Relaxed point defects in Ca3Ti2O7 (Cmc21)

Each is one defect in a periodic cell, named by the atoms that it adds and removes. Nearby atoms may have rearranged, and its site needn't be the most stable one. Unless it was free, the lattice is the bulk crystal's, which may come from another functional.

One Ti vacancy (Ca24O56Ti15), relaxed in r2SCAN:
95
Lattice="0 0 -10.9018 -9.6924 -2.7029 5.4509 0 10.8114 -16.3528" pbc="T T T"
Ca -3.602 9.505 -24.073
Ti -1.846 9.488 -21.581
O -3.812 9.717 -21.64
O -0.006 9.013 -21.405
O -7.956 8.256 -20.556
O -2.145 8.323 -19.997
Ca -9.687 6.889 -19.136
O -3.934 6.522 -18.994
Ti -2.009 6.795 -18.853
O -0.017 7.029 -18.758
Ca -6.228 7.173 -18.781
Ca -3.54 9.601 -18.68
O -1.79 5.215 -17.707
O -8.156 7.675 -17.659
O -2.163 7.904 -17.305
O -7.503 5.057 -17.231
Ca -0.048 6.783 -16.339
O -5.851 7.125 -16.273
O -0.01 3.633 -16.209
Ti -7.743 6.765 -16.17
Ti -1.942 3.996 -16.146
O -3.881 4.365 -16.131
Ti -1.936 9.467 -16.105
Ca -3.625 6.666 -15.971
Ca -6.071 3.936 -15.843
O -1.61 5.592 -14.999
O -8.036 8.274 -14.983
O -2.09 2.933 -14.561
O -2.157 8.319 -14.59
O -7.502 5.534 -14.54
Ca -0.032 4.088 -13.758
Ca -9.687 6.701 -13.614
O -5.842 3.684 -13.507
O -3.794 6.434 -13.525
Ti -7.764 4.069 -13.38
Ti -1.897 6.751 -13.399
O -5.863 9.141 -13.445
Ca -3.616 4.114 -13.29
Ca -6.041 6.793 -13.234
O -8.005 2.332 -12.369
O -1.554 5.187 -12.274
O -8.061 7.839 -12.338
O -2.102 7.888 -11.854
O -2.132 2.498 -11.824
O -7.563 5.079 -11.826
O -3.825 4.469 -10.903
Ca -0.035 6.755 -10.884
O -5.84 7.071 -10.873
O -5.863 1.718 -10.772
Ti -7.752 1.454 -10.713
Ti -2.014 4.058 -10.668
Ti -7.769 6.816 -10.697
O -9.684 6.373 -10.61
Ca -3.638 1.297 -10.474
Ca -6.017 4.056 -10.488
Ca -3.632 6.784 -10.518
O -1.658 0.204 -9.559
O -8.086 2.886 -9.612
O -1.682 5.61 -9.548
O -7.553 0.131 -9.248
O -2.37 2.948 -9.145
O -7.437 5.614 -9.099
O -3.92 0.916 -8.093
O -5.888 3.595 -8.096
Ca -0.128 4.176 -8.118
Ti -1.933 1.425 -7.953
Ca -6.078 1.319 -7.921
O -0.212 1.877 -7.912
Ti -7.718 4.176 -7.94
O -9.642 4.452 -7.919
O -9.667 -0.936 -7.84
Ca -3.74 4.158 -7.701
O -8.068 2.411 -6.878
O -1.628 -0.2 -6.8
O -7.58 -0.253 -6.365
O -2.351 2.512 -6.398
Ca -9.675 -1.399 -5.377
Ti -7.897 1.421 -5.386
Ca -6.055 -1.397 -5.165
O -9.638 0.863 -4.96
Ca -3.653 1.219 -5.021
O -5.997 1.378 -4.959
O -1.61 0.221 -4.102
O -8.078 2.836 -4.116
O -5.848 -1.219 -2.618
O -3.766 1.076 -2.61
Ti -1.872 1.372 -2.489
O -7.184 -0.654 -2.391
Ca -5.984 1.415 -2.406
O -1.603 -0.211 -1.39
O -7.338 -0.401 -0.993
Ca -9.515 -1.434 -0.234
O -3.817 -1.005 0.048
Ca -5.973 -1.425 0.547
Ti -7.815 -1.384 2.932
